Relaxed structures: amorphous SiO2/HfO2 with an oxide layer of 75% Ti and 25% Zr

Each slab has the added oxide between SiO2 below and HfO2 above. Learned potentials melted, quenched and relaxed it. DFT then relaxed only its middle, for up to 12 steps.

A slab (Hf24O112Si24Ti6Zr2), relaxed in r2SCAN:
168
Lattice="10.5 0 0 0 10.5 0 0 0 29" pbc="T T F"
O 1.498 8.148 5.157
O 4.139 8.991 5.287
O 9.318 9.075 5.259
O 6.758 9.815 5.527
O 3.448 6.298 5.577
Si 2.994 7.885 5.76
Si 0.307 8.926 5.949
O 0.81 10.486 6.052
Si 5.265 9.789 6.213
Si 8.231 9.89 6.185
O 5.073 0.924 6.388
O 8.931 0.849 6.577
O 4.364 3.748 6.618
O 0.397 2.699 6.83
Si 3.603 5.219 6.838
Si 0.012 1.104 6.94
Si 4.455 2.186 7.225
O 2.082 4.79 7.269
O 2.952 1.601 7.423
O 2.825 8.132 7.368
O 10.45 8.149 7.367
O 5.263 8.869 7.591
O 8.076 9.159 7.618
Si 1.056 3.74 7.938
O 4.382 6.175 7.946
O 8.307 6.559 8.038
Si 4.171 7.804 8.226
Si 9.045 8.014 8.196
O 0.596 0.721 8.438
O 5.297 2.321 8.624
O 6.665 4.502 8.739
O 10.365 4.466 8.745
Si 2.056 1.378 8.756
O 1.844 2.937 9.133
Si 7.594 5.738 9.302
Si 5.687 3.546 9.607
O 9.492 8.115 9.735
O 3.906 8.299 9.685
O 2.514 0.381 9.936
O 4.345 4.361 10.012
O 6.784 6.787 10.279
Si 10.12 4.526 10.379
O 8.588 5.013 10.376
O 6.434 3.001 10.937
O 0.023 3.106 11.066
O 3.063 6.474 11.246
Si 3.681 7.993 11.233
Si 9.447 8.736 11.219
O 0.111 9.898 11.233
Si 3.611 4.936 11.333
Si 1.692 10.374 11.277
O 0.388 5.586 11.378
O 7.826 8.943 11.481
Si 6.739 7.694 11.662
O 2.508 3.837 11.762
O 5.182 8.138 11.834
O 2.591 9.09 11.795
O 1.687 1.267 12.128
Si 1.27 2.843 12.114
Si 6.757 2.403 12.393
O 9.834 7.69 12.387
O 5.977 0.976 12.505
O 4.767 5.08 12.454
O 8.315 2.352 12.815
Si 10.402 6.236 12.795
O 7.098 6.95 13.066
O 9.259 5.24 13.483
O 0.739 3.203 13.601
O 6.182 3.323 13.643
Si 5.727 0.212 13.92
O 4.525 9.648 13.889
O 0.907 6.526 14.033
Ti 4.449 5.189 14.208
Zr 9.427 3.053 14.334
O 3.727 6.839 14.36
O 7.215 10.176 14.383
O 3.419 3.677 14.511
O 9.838 0.944 14.726
Zr 7.793 6.079 14.704
O 2.233 0.887 15.035
O 5.194 1.344 14.985
Ti 3.825 8.466 15.115
Si 8.393 0.344 15.3
O 5.932 5.279 15.26
Ti 3.513 2.176 15.438
Ti 6.449 3.135 15.431
O 8.12 4.195 15.521
O 7.706 1.766 15.798
Ti 0.873 6.914 15.849
O 9.208 7.005 15.857
O 2.097 8.435 16.049
Ti 0.834 1.294 16.14
O 5.207 8.463 16.171
O 8.919 9.768 16.341
O 10.195 2.834 16.432
O 1.722 5.564 16.477
O 5.016 3.078 16.604
O 2.22 2.526 16.773
Hf 8.696 8.187 17.518
O 0.754 0.209 17.668
O 7.002 7.072 17.673
O 0.257 7.808 17.803
O 3.772 10.159 17.986
Hf 1.862 4.06 18.08
O 3.713 5.004 18.136
O 10.488 5.097 18.106
O 3.587 7.651 18.127
Hf 9.132 3.587 18.151
O 7.16 4.29 18.208
Hf 5.428 8.577 18.181
Hf 2.019 8.902 18.191
O 7.193 9.626 18.178
Hf 5.151 3.579 18.541
O 8.674 1.777 18.909
O 3.33 2.649 19.073
O 0.469 2.764 19.053
O 5.743 1.807 19.272
Hf 0.09 0.9 19.546
Hf 7.177 5.996 19.494
O 8.818 7.31 19.476
Hf 7.271 0.486 19.594
Hf 3.862 0.819 19.585
Hf 3.607 6.334 19.646
Hf 0.125 6.393 19.632
O 5.506 7.254 19.736
O 1.826 7.559 19.816
O 1.924 10.332 19.948
O 1.896 4.989 20.005
O 5.421 4.809 20.127
O 8.925 4.773 20.059
O 5.419 9.948 20.078
O 9.089 10.099 20.108
O 0.202 0.771 21.723
O 3.687 0.763 21.717
O 7.207 0.765 21.722
O 0.204 6.02 21.717
O 3.704 6.016 21.721
O 7.185 6.019 21.722
O 0.198 3.497 21.92
O 3.696 3.487 21.904
O 7.192 3.493 21.91
O 0.202 8.743 21.91
O 3.7 8.739 21.912
O 7.204 8.743 21.919
Hf 1.95 4.61 22.201
Hf 5.442 4.612 22.205
Hf 8.945 4.608 22.203
Hf 1.951 9.861 22.203
Hf 5.45 9.854 22.201
Hf 8.954 9.862 22.209
Hf 0.198 2.024 23.306
Hf 3.694 2.023 23.298
Hf 7.195 2.026 23.3
Hf 0.202 7.276 23.3
Hf 3.699 7.273 23.304
Hf 7.199 7.272 23.306
O 1.946 0.732 23.678
O 5.445 0.732 23.665
O 8.952 0.734 23.68
O 1.952 3.175 23.729
O 5.442 3.173 23.729
O 8.94 3.173 23.728
O 1.952 5.983 23.672
O 5.445 5.98 23.683
O 8.947 5.983 23.669
O 1.949 8.425 23.73
O 5.449 8.422 23.732
O 8.954 8.423 23.732

A slab (Hf24O112Si24Ti6Zr2), relaxed in r2SCAN:
168
Lattice="10.5 0 0 0 10.5 0 0 0 29" pbc="T T F"
O 9.98 6.447 5.231
O 8.835 9.25 5.252
O 1.002 4.284 5.577
O 8.344 1.584 5.659
Si 9.176 7.733 5.87
O 4.013 0.08 6.033
O 3.7 4.014 5.995
O 8.813 4.104 5.973
O 5.351 8.254 6.026
O 2.123 1.965 6.098
Si 10.143 5.045 6.072
O 7.734 7.048 6.062
Si 8.335 0.041 6.181
O 6.27 3.27 6.243
Si 2.203 3.553 6.403
Si 7.845 2.907 6.494
O 1.362 9.98 6.457
O 6.756 10.362 6.52
O 5.545 5.747 6.613
Si 5.262 9.753 6.649
Si 2.582 0.539 6.685
Si 6.294 7.138 6.743
Si 5.084 4.227 6.811
O 10.095 8.07 7.166
O 9.394 0.018 7.436
Si 0.196 9.522 7.522
O 10.331 5.324 7.674
O 1.98 3.914 7.991
O 7.871 2.614 8.109
O 4.989 9.603 8.236
O 2.798 0.661 8.285
O 6.611 7.559 8.29
O 4.756 4.007 8.381
Si 0.583 4.335 8.721
O 10.26 2.956 8.893
O 0.914 9.46 8.971
Si 5.862 8.625 9.235
Si 1.915 0.15 9.509
Si 8.762 2.768 9.472
Si 4.676 4.011 9.987
O 7.127 9.101 10.138
O 1.312 1.471 10.19
O 0.699 5.029 10.172
O 4.738 8.056 10.241
O 3.474 5.044 10.281
O 8.419 4.093 10.384
O 8.584 1.532 10.533
O 2.915 9.986 10.547
O 5.983 4.704 10.609
O 4.476 2.587 10.793
O 2.378 7.366 10.982
Si 3.439 8.59 11.055
Si 7.239 4.288 11.517
Si 3.005 5.961 11.493
Si 7.409 9.158 11.73
Si 1.142 1.784 11.767
Si 0.481 4.744 11.768
Si 7.902 1.46 12.043
O 0.221 3.137 11.986
O 6.933 0.155 12.086
O 7.06 2.826 12.228
O 0.651 0.355 12.323
Si 4.106 2.383 12.398
O 1.969 5.097 12.404
O 8.873 8.816 12.385
O 2.527 2.118 12.484
O 10.018 5.821 12.457
O 6.589 7.972 12.518
O 4.141 6.33 12.604
O 3.826 8.909 12.586
O 7.44 5.369 12.684
O 4.375 3.796 13.122
O 4.792 1.181 13.25
O 8.873 1.179 13.301
Zr 8.576 6.787 13.487
Ti 5.007 7.901 13.477
Zr 10.076 10.166 13.767
Ti 3.669 5.085 14.207
O 9.93 8.144 14.646
Si 5.007 0.479 14.698
O 5.147 9.321 14.699
O 4.69 6.702 14.94
O 1.962 8.102 14.9
O 1.109 0.379 15.039
O 1.937 5.309 15.114
O 9.386 5.614 15.194
O 7.373 7.632 15.157
O 6.385 1.014 15.363
Ti 0.837 6.848 15.553
O 3.721 0.684 15.673
O 4.184 4.267 15.672
O 9.134 0.001 15.866
O 9.285 2.607 16.065
Hf 2.637 9.566 16.053
Hf 8.698 8.561 16.329
Ti 8.556 4.497 16.423
Ti 7.723 1.483 16.473
Hf 0.361 1.415 16.576
O 6.931 5.531 16.644
Hf 5.741 7.174 16.608
O 7.083 3.136 17.016
Hf 2.744 4.775 17.04
O 1.321 3.154 17.131
O 1.863 6.714 17.112
O 10.112 7.473 17.167
O 4.056 8.685 17.323
O 1.214 9.963 17.422
O 7.124 8.48 17.63
O 4.514 5.878 17.677
O 7.763 0.663 18.049
O 3.955 3.223 17.954
Hf 5.745 4.252 18.049
O 9.418 4.739 17.96
O 0.095 1.418 18.635
Hf 0.681 6.903 18.841
O 1.6 5.157 18.934
O 5.336 0.242 19.125
Hf 0.588 3.416 19.132
O 6.826 5.466 19.21
Hf 4.062 9.168 19.284
Hf 7.309 9.684 19.294
Hf 4.087 1.908 19.427
Hf 0.746 10.213 19.426
O 2.757 0.253 19.47
O 9.399 9.267 19.482
O 1.999 8.266 19.697
O 5.726 2.996 19.832
Ti 8.404 5.048 19.791
O 9.497 6.471 19.899
O 5.809 8.355 19.915
O 2.273 2.759 19.96
O 9.249 3.316 19.969
O 0.574 4.362 21.52
O 4.072 4.361 21.523
O 7.577 4.365 21.525
O 0.578 9.612 21.532
O 4.087 9.615 21.53
O 7.583 9.616 21.535
O 0.579 1.838 21.714
O 4.078 1.839 21.72
O 7.579 1.842 21.727
O 0.579 7.091 21.718
O 4.078 7.091 21.718
O 7.578 7.092 21.725
Hf 2.327 2.956 22.004
Hf 5.827 2.957 22.011
Hf 9.33 2.957 22.008
Hf 2.329 8.207 22.013
Hf 5.83 8.208 22.017
Hf 9.33 8.211 22.018
Hf 0.581 0.375 23.11
Hf 4.08 0.373 23.112
Hf 7.58 0.374 23.116
Hf 0.576 5.62 23.102
Hf 4.075 5.621 23.104
Hf 7.577 5.622 23.109
O 2.327 1.525 23.535
O 5.827 1.524 23.54
O 9.333 1.525 23.537
O 2.325 4.332 23.473
O 5.826 4.331 23.478
O 9.327 4.333 23.477
O 2.327 6.771 23.534
O 5.824 6.771 23.54
O 9.329 6.772 23.538
O 2.332 9.582 23.482
O 5.83 9.584 23.486
O 9.33 9.584 23.49

A slab (Hf24O112Si24Ti6Zr2), relaxed in r2SCAN:
168
Lattice="10.5 0 0 0 10.5 0 0 0 29" pbc="T T F"
O 6.786 10.088 5.255
O 4.285 0.281 5.448
O 1.712 0.873 5.384
O 9.535 0.22 5.46
O 4.627 8.132 5.515
O 7.779 2.079 5.815
O 3.583 2.873 5.807
O 4.343 5.45 5.762
O 2.183 6.984 5.83
Si 5.308 9.598 5.866
Si 8.001 0.454 5.993
Si 3.167 1.306 6.016
O 9.868 6.897 6.139
Si 0.483 0.132 6.195
Si 3.774 6.914 6.226
O 8.024 4.979 6.406
O 0.832 9.074 6.469
Si 4.42 4.039 6.59
Si 0.841 7.464 6.618
Si 7.532 3.424 6.738
O 5.934 3.531 6.797
Si 8.569 6.41 7.029
O 7.524 7.674 7.271
O 5.565 9.463 7.463
O 7.997 10.326 7.522
O 0.487 0.898 7.642
O 3.092 1.121 7.621
O 3.866 6.94 7.871
Si 7.041 9.083 8.024
O 8.294 2.97 8.09
O 3.903 4.361 8.104
O 1.005 6.893 8.142
O 9.058 6.115 8.539
Si 1.804 0.98 8.587
O 0.182 3.97 9.025
Si 3.947 5.738 8.977
Si 9.275 3.184 9.33
Si 10.303 6.933 9.274
O 1.792 10.007 9.378
O 7.1 9.05 9.624
O 10.151 8.517 9.716
O 1.817 2.013 9.809
O 9.703 1.744 9.948
O 5.164 6.212 9.925
O 2.715 5.386 10
Ti 1.136 4.593 10.459
Si 0.784 9.429 10.525
O 8.579 3.901 10.581
O 0.153 6.088 10.609
Si 0.551 1.795 10.862
Si 7.003 9.107 11.226
Si 4.977 6.888 11.392
O 0.514 0.285 11.47
O 6.316 4.085 11.482
O 3.668 7.814 11.534
O 0.719 3.177 11.687
O 6.298 7.741 11.711
O 1.252 8.422 11.687
O 6.154 10.384 11.787
Si 7.785 3.581 11.937
O 8.453 9.213 11.981
O 7.529 2.03 12.388
O 3.965 3.174 12.428
O 4.681 5.763 12.498
Si 2.4 7.704 12.55
Si 5.193 4.253 12.604
Si 6.537 0.906 13.002
O 1.953 6.188 13.025
O 8.586 4.306 13.146
Si 8.54 9.283 13.604
O 2.611 1.077 13.784
O 5.211 1.396 13.796
Si 3.761 2.213 13.755
O 2.669 8.557 13.908
O 7.513 0.047 14.046
O 5.928 4.087 14.023
O 8.111 7.843 14.17
O 9.933 9.88 14.25
Ti 1.308 0.028 14.623
O 0.594 4.05 14.582
Ti 2.047 5.189 14.586
Ti 9.311 4.114 14.8
O 3.408 3.41 14.874
O 3.773 6.048 15.206
O 8.644 2.533 15.453
O 0.554 1.278 15.573
Hf 5.033 4.487 15.74
O 9.052 5.726 15.734
Hf 3.298 7.964 15.775
Zr 9 0.645 15.93
O 1.391 6.228 15.892
Ti 7.917 7.101 15.858
O 1.731 9.45 16.075
O 6.398 6.071 16.163
O 4.987 8.856 16.22
O 8.02 9.265 16.32
O 5.593 2.68 16.613
Hf 6.412 9.355 17.599
O 10.178 0.483 17.707
O 7.637 0.891 17.65
O 10.153 4.01 17.67
O 4.575 4.958 17.694
O 2.637 7.73 17.747
O 2.153 4.02 17.82
O 7.765 7.369 17.815
Zr 0.87 5.74 17.873
O 0.014 7.695 17.869
O 2.266 0.745 17.97
Ti 6.292 2.255 18.146
Hf 0.956 2.374 18.101
Hf 1.174 9.373 18.132
O 7.215 4.067 18.156
O 5.277 0.331 18.43
Hf 6.254 5.96 18.393
O 5.4 7.902 18.654
O 4.79 2.592 19.32
Hf 8.847 4.065 19.345
Hf 3.572 4.232 19.33
Hf 8.874 0.574 19.384
Hf 3.628 0.842 19.405
Hf 9.072 7.663 19.38
O 10.022 5.804 19.457
Hf 3.662 7.463 19.472
O 10.088 2.319 19.555
O 2.225 5.914 19.699
O 7.614 9.386 19.653
O 10.229 9.428 19.677
O 2.272 2.453 19.84
O 2.61 9.376 19.774
O 7.565 2.255 19.869
O 4.821 5.803 19.932
O 7.604 5.917 19.921
O 3.466 0.633 21.507
O 8.716 0.63 21.505
O 3.466 4.136 21.508
O 8.717 4.132 21.504
O 3.467 7.634 21.506
O 8.716 7.63 21.505
O 0.939 0.633 21.702
O 6.187 0.631 21.7
O 0.938 4.132 21.703
O 6.189 4.131 21.702
O 0.939 7.633 21.701
O 6.188 7.631 21.7
Hf 2.051 2.383 21.991
Hf 7.301 2.381 21.987
Hf 2.051 5.884 21.991
Hf 7.302 5.881 21.987
Hf 2.053 9.383 21.99
Hf 7.301 9.382 21.987
Hf 4.715 0.63 23.091
Hf 9.965 0.63 23.091
Hf 4.716 4.131 23.092
Hf 9.964 4.131 23.09
Hf 4.715 7.631 23.091
Hf 9.964 7.63 23.09
O 0.609 2.381 23.515
O 3.417 2.385 23.465
O 5.86 2.381 23.513
O 8.667 2.384 23.462
O 0.608 5.881 23.513
O 3.417 5.888 23.466
O 5.86 5.88 23.512
O 8.667 5.883 23.463
O 0.609 9.382 23.514
O 3.418 9.384 23.466
O 5.861 9.38 23.51
O 8.667 9.382 23.462

A slab (Hf24O112Si24Ti6Zr2), relaxed in r2SCAN:
168
Lattice="10.5 0 0 0 10.5 0 0 0 29" pbc="T T F"
O 10.209 9.089 5.285
O 5.078 9.391 5.35
O 7.659 10.104 5.275
O 9.969 1.146 5.372
O 5.818 1.536 5.39
O 4.571 6.675 5.466
O 2.568 8.235 5.485
O 1.618 2.688 5.635
O 4.926 4.071 5.837
Si 9.177 10.267 5.805
Si 6.171 0 5.851
O 2.42 5.132 5.876
Si 4.148 8.184 5.939
O 7.561 3.459 6.024
Si 1.2 8.951 5.999
O 1.77 10.483 6.011
Si 0.911 1.338 6.141
Si 6.017 2.934 6.229
Si 4.015 5.354 6.254
Si 1.333 4.062 6.47
O 10.188 4.301 6.477
Si 8.727 3.839 7.114
O 0.701 8.116 7.303
O 9.097 10.41 7.445
O 6.209 0.022 7.481
O 4.386 8.223 7.562
O 0.667 1.459 7.741
O 5.759 2.565 7.8
O 4.184 5.686 7.863
O 1.819 3.884 7.991
O 8.077 5.046 7.975
O 8.884 2.545 8.087
Si 9.695 1.157 8.331
Si 5.887 1.155 8.591
Si 4.749 7.035 8.622
O 6.361 6.863 8.832
Si 0.97 7.788 8.838
O 1.434 6.256 8.992
Si 7.307 5.619 9.284
O 2.159 8.816 9.277
O 4.677 0.408 9.37
Si 1.729 4.715 9.402
O 6.824 1.661 9.813
O 10.233 8.122 9.831
O 9.661 0.722 9.878
O 6.412 4.393 9.904
O 0.435 4.133 10.146
O 4.048 7.271 10.062
O 8.323 6.096 10.451
Si 7.069 3.072 10.562
O 8.646 3.21 10.566
O 2.899 4.651 10.552
Si 2.932 8.318 10.609
Si 4.521 0.281 10.972
Si 10.022 3.547 11.308
O 3.659 1.584 11.363
Si 0.109 8.31 11.405
O 3.669 9.478 11.409
Si 9.786 0.758 11.506
O 1.683 7.825 11.562
O 5.894 0.182 11.808
O 0.105 2.137 11.879
O 0.013 9.852 11.893
Si 8.723 6.031 12.031
O 6.606 2.995 12.146
Si 2.962 4.86 12.187
O 9.671 7.342 12.3
O 8.414 0.855 12.373
O 9.581 4.668 12.384
O 4.051 5.965 12.699
O 1.531 5.372 12.768
Si 3.428 1.885 12.935
Ti 6.748 1.324 12.98
O 3.225 3.477 12.999
O 7.447 5.864 12.979
O 2.31 0.892 13.54
O 4.791 1.46 13.717
Zr 7 4.356 14.235
Ti 1.487 6.449 14.242
O 2.683 7.992 14.153
Ti 4.319 6.833 14.336
O 5.646 7.97 14.29
Ti 2.549 9.888 14.589
O 6.866 2.252 14.659
O 5.398 5.288 15.027
O 10.465 6.515 15.078
O 2.718 5.677 15.349
O 8.339 4.647 15.535
O 1.044 9.893 15.463
O 3.858 10.3 15.74
Hf 5.227 1.305 15.786
O 6.719 10.192 15.881
O 4.173 2.907 16.245
Hf 6.203 8.313 16.2
O 9.302 1.009 16.485
O 4.295 7.37 16.534
Hf 4.154 4.786 16.627
Hf 9.435 5.85 16.703
O 7.959 7.449 16.718
Hf 0.52 0.27 17.16
Zr 7.887 0.401 17.645
O 5.912 1.341 17.68
O 1.732 1.656 17.836
O 0.67 6.407 17.79
O 9.988 4.198 17.893
O 5.649 5.105 17.906
Hf 2.607 7.316 18
O 1.549 9.063 18.047
O 6.499 8.932 18.215
O 3.132 5.35 18.378
O 8.115 5.662 18.405
O 9.614 10.035 18.516
O 7.951 2.066 18.815
Ti 7.728 7.384 18.831
Ti 8.45 3.845 18.97
O 3.998 7.689 19.365
O 4.191 0.489 19.637
Hf 2.545 1.844 19.581
Hf 5.894 1.945 19.629
O 4.218 3.191 19.568
Hf 0.509 5.187 19.573
Hf 4.902 5.161 19.671
O 9.223 7.713 19.69
Hf 0.358 8.946 19.737
Hf 5.198 9.225 19.809
O 1.658 3.677 20.14
O 6.631 3.87 20.111
O 1.423 7.148 20.093
O 6.734 0.143 20.198
O 1.473 0.196 20.225
O 6.478 7.174 20.154
O 9.436 4.093 20.333
O 0.247 1.971 21.823
O 5.498 1.973 21.827
O 0.253 5.474 21.826
O 5.501 5.472 21.826
O 0.25 8.976 21.826
O 5.501 8.975 21.828
O 2.776 1.973 22.025
O 8.027 1.972 22.023
O 2.78 5.471 22.024
O 8.029 5.472 22.021
O 2.779 8.973 22.024
O 8.027 8.973 22.03
Hf 1.665 0.222 22.309
Hf 6.915 0.222 22.312
Hf 1.665 3.722 22.31
Hf 6.915 3.722 22.309
Hf 1.667 7.222 22.309
Hf 6.917 7.222 22.311
Hf 4.251 1.972 23.414
Hf 9.502 1.971 23.41
Hf 4.253 5.471 23.413
Hf 9.502 5.471 23.411
Hf 4.253 8.973 23.413
Hf 9.505 8.971 23.414
O 0.3 0.223 23.783
O 3.107 0.223 23.836
O 5.549 0.224 23.785
O 8.359 0.224 23.838
O 0.298 3.722 23.781
O 3.106 3.723 23.838
O 5.548 3.721 23.783
O 8.357 3.722 23.834
O 0.3 7.224 23.782
O 3.109 7.223 23.835
O 5.55 7.22 23.784
O 8.358 7.219 23.837

A slab (Hf24O112Si24Ti6Zr2), relaxed in r2SCAN:
168
Lattice="10.5 0 0 0 10.5 0 0 0 30" pbc="T T F"
O 7.376 3.233 5.453
O 6.539 0.26 5.862
Si 7.037 1.801 6.239
O 9.09 5.178 6.354
O 6.461 5.6 6.408
Si 7.638 4.477 6.494
O 8.537 1.467 6.766
O 10.352 9.984 6.823
O 4.227 7.091 6.867
O 6.605 8.215 6.926
O 0.634 2.072 7.047
O 5.668 2.308 6.978
O 10.481 7.232 7.082
Si 6.073 9.755 7.078
Si 5.798 6.813 7.237
O 4.453 9.65 7.215
O 2.06 8.692 7.348
Si 9.944 0.983 7.353
O 3.15 3.108 7.444
O 0.946 4.693 7.455
Si 10.15 5.696 7.479
Si 0.469 8.68 7.599
Si 3.575 8.362 7.685
Si 1.544 3.213 7.785
O 7.687 3.846 7.992
Si 4.573 2.698 8.104
O 6.627 10.364 8.494
O 5.784 6.479 8.844
O 9.738 0.863 8.954
O 5.279 3.87 9.019
O 9.519 5.755 8.972
O 4.537 1.378 9.06
O 0.088 8.867 9.181
O 3.736 7.984 9.274
O 1.504 2.949 9.372
Si 6.876 3.673 9.377
Si 5.978 0.838 9.626
O 6.971 2.131 9.865
Si 4.603 6.806 9.964
Si 10.441 10.279 9.995
O 7.436 4.796 10.384
Si 8.83 5.639 10.41
O 1.29 0.55 10.474
O 3.323 5.902 10.521
Si 1.657 2.111 10.752
O 8.759 7.153 10.966
O 5.979 0.077 11.06
O 0.983 7.34 11.209
O 9.811 4.797 11.33
O 5.411 7.254 11.284
O 9.792 9.578 11.316
O 3.151 2.242 11.365
Si 10.012 7.968 11.621
Si 2.269 6.442 11.685
O 0.655 2.711 11.878
Si 0.334 4.21 12.393
O 1.671 5.126 12.437
Si 5.859 0.038 12.694
O 3.177 7.366 12.674
Si 4.793 7.602 12.756
Si 3.762 2.372 12.863
O 4.896 1.254 13.118
O 4.46 3.82 13.089
O 5.187 9.125 13.099
O 9.874 7.729 13.22
O 7.323 4.381 13.466
O 7.237 0.224 13.552
O 10.082 4.213 13.827
O 2.584 2.093 13.945
O 5.4 6.579 13.854
Ti 5.642 4.787 14.073
O 9.793 10.468 14.071
Si 8.584 3.946 14.391
Si 8.439 0.744 14.531
O 8.453 2.347 14.553
Ti 9.996 8.737 14.697
O 1.087 8.533 15.357
O 8.396 4.943 15.69
Zr 2.465 1.654 15.832
O 5.468 4.278 15.793
O 3.279 10.199 15.859
O 8.882 7.956 16.043
O 8.441 0.279 16.126
O 5.973 9.614 16.053
O 2.226 3.579 16.512
O 4.381 1.81 16.57
O 10.027 2.959 16.713
O 1.087 0.588 16.992
Ti 8.547 6.178 16.959
Hf 2.08 8.963 17.028
Ti 4.726 10.463 17.023
Hf 7.568 9.199 17.121
Ti 5.473 3.215 17.319
O 2.818 7.143 17.291
O 7.034 2.448 17.406
Ti 0.795 4.072 17.405
O 10.352 5.858 17.424
O 6.884 7.162 17.354
Hf 9.989 1.417 17.897
O 3.619 9.671 18.348
O 6.096 10.111 18.494
O 8.074 5.121 18.624
O 0.732 8.817 18.555
O 8.602 10.394 18.64
O 5.013 4.766 18.674
O 0.849 2.75 18.862
O 1.716 5.109 18.877
Hf 3.475 6.261 18.886
O 8.803 7.588 18.93
O 5.128 2.156 19.004
Hf 7.035 1.431 19.285
Hf 6.807 6.677 19.342
Hf 0.303 6.781 19.304
O 8.886 2.378 19.417
O 4.907 7.499 19.517
O 2.184 7.392 20.027
Hf 5.142 9.394 20.235
Hf 8.427 4.09 20.357
Zr 8.813 9.144 20.398
Hf 1.56 9.305 20.445
Hf 4.898 3.6 20.465
Hf 1.729 3.787 20.458
O 6.966 8.231 20.577
O 3.202 2.587 20.681
O 6.816 2.869 20.718
O 10.296 5.086 20.703
O 10.429 0.036 20.821
O 3.384 5.126 20.817
O 6.77 0.159 20.88
O 6.834 5.366 20.893
O 10.378 7.956 20.914
O 3.356 10.169 20.902
O 1.59 4.079 22.529
O 5.084 4.08 22.528
O 8.587 4.084 22.523
O 1.585 9.33 22.526
O 5.093 9.331 22.524
O 8.584 9.332 22.526
O 1.586 1.355 22.726
O 5.09 1.355 22.719
O 8.588 1.36 22.71
O 1.59 6.605 22.721
O 5.087 6.607 22.717
O 8.587 6.607 22.719
Hf 3.337 0.242 23.009
Hf 6.84 0.24 23.008
Hf 10.335 0.242 23.01
Hf 3.338 5.49 23.014
Hf 6.836 5.492 23.009
Hf 10.337 5.493 23.009
Hf 1.587 2.828 24.113
Hf 5.089 2.824 24.111
Hf 8.587 2.826 24.105
Hf 1.587 8.076 24.109
Hf 5.089 8.076 24.109
Hf 8.586 8.077 24.11
O 3.339 1.677 24.537
O 6.842 1.675 24.534
O 10.332 1.678 24.536
O 3.337 4.118 24.487
O 6.836 4.117 24.479
O 10.336 4.12 24.48
O 3.339 6.928 24.537
O 6.836 6.926 24.536
O 10.337 6.928 24.535
O 3.337 9.369 24.478
O 6.837 9.368 24.484
O 10.332 9.369 24.481
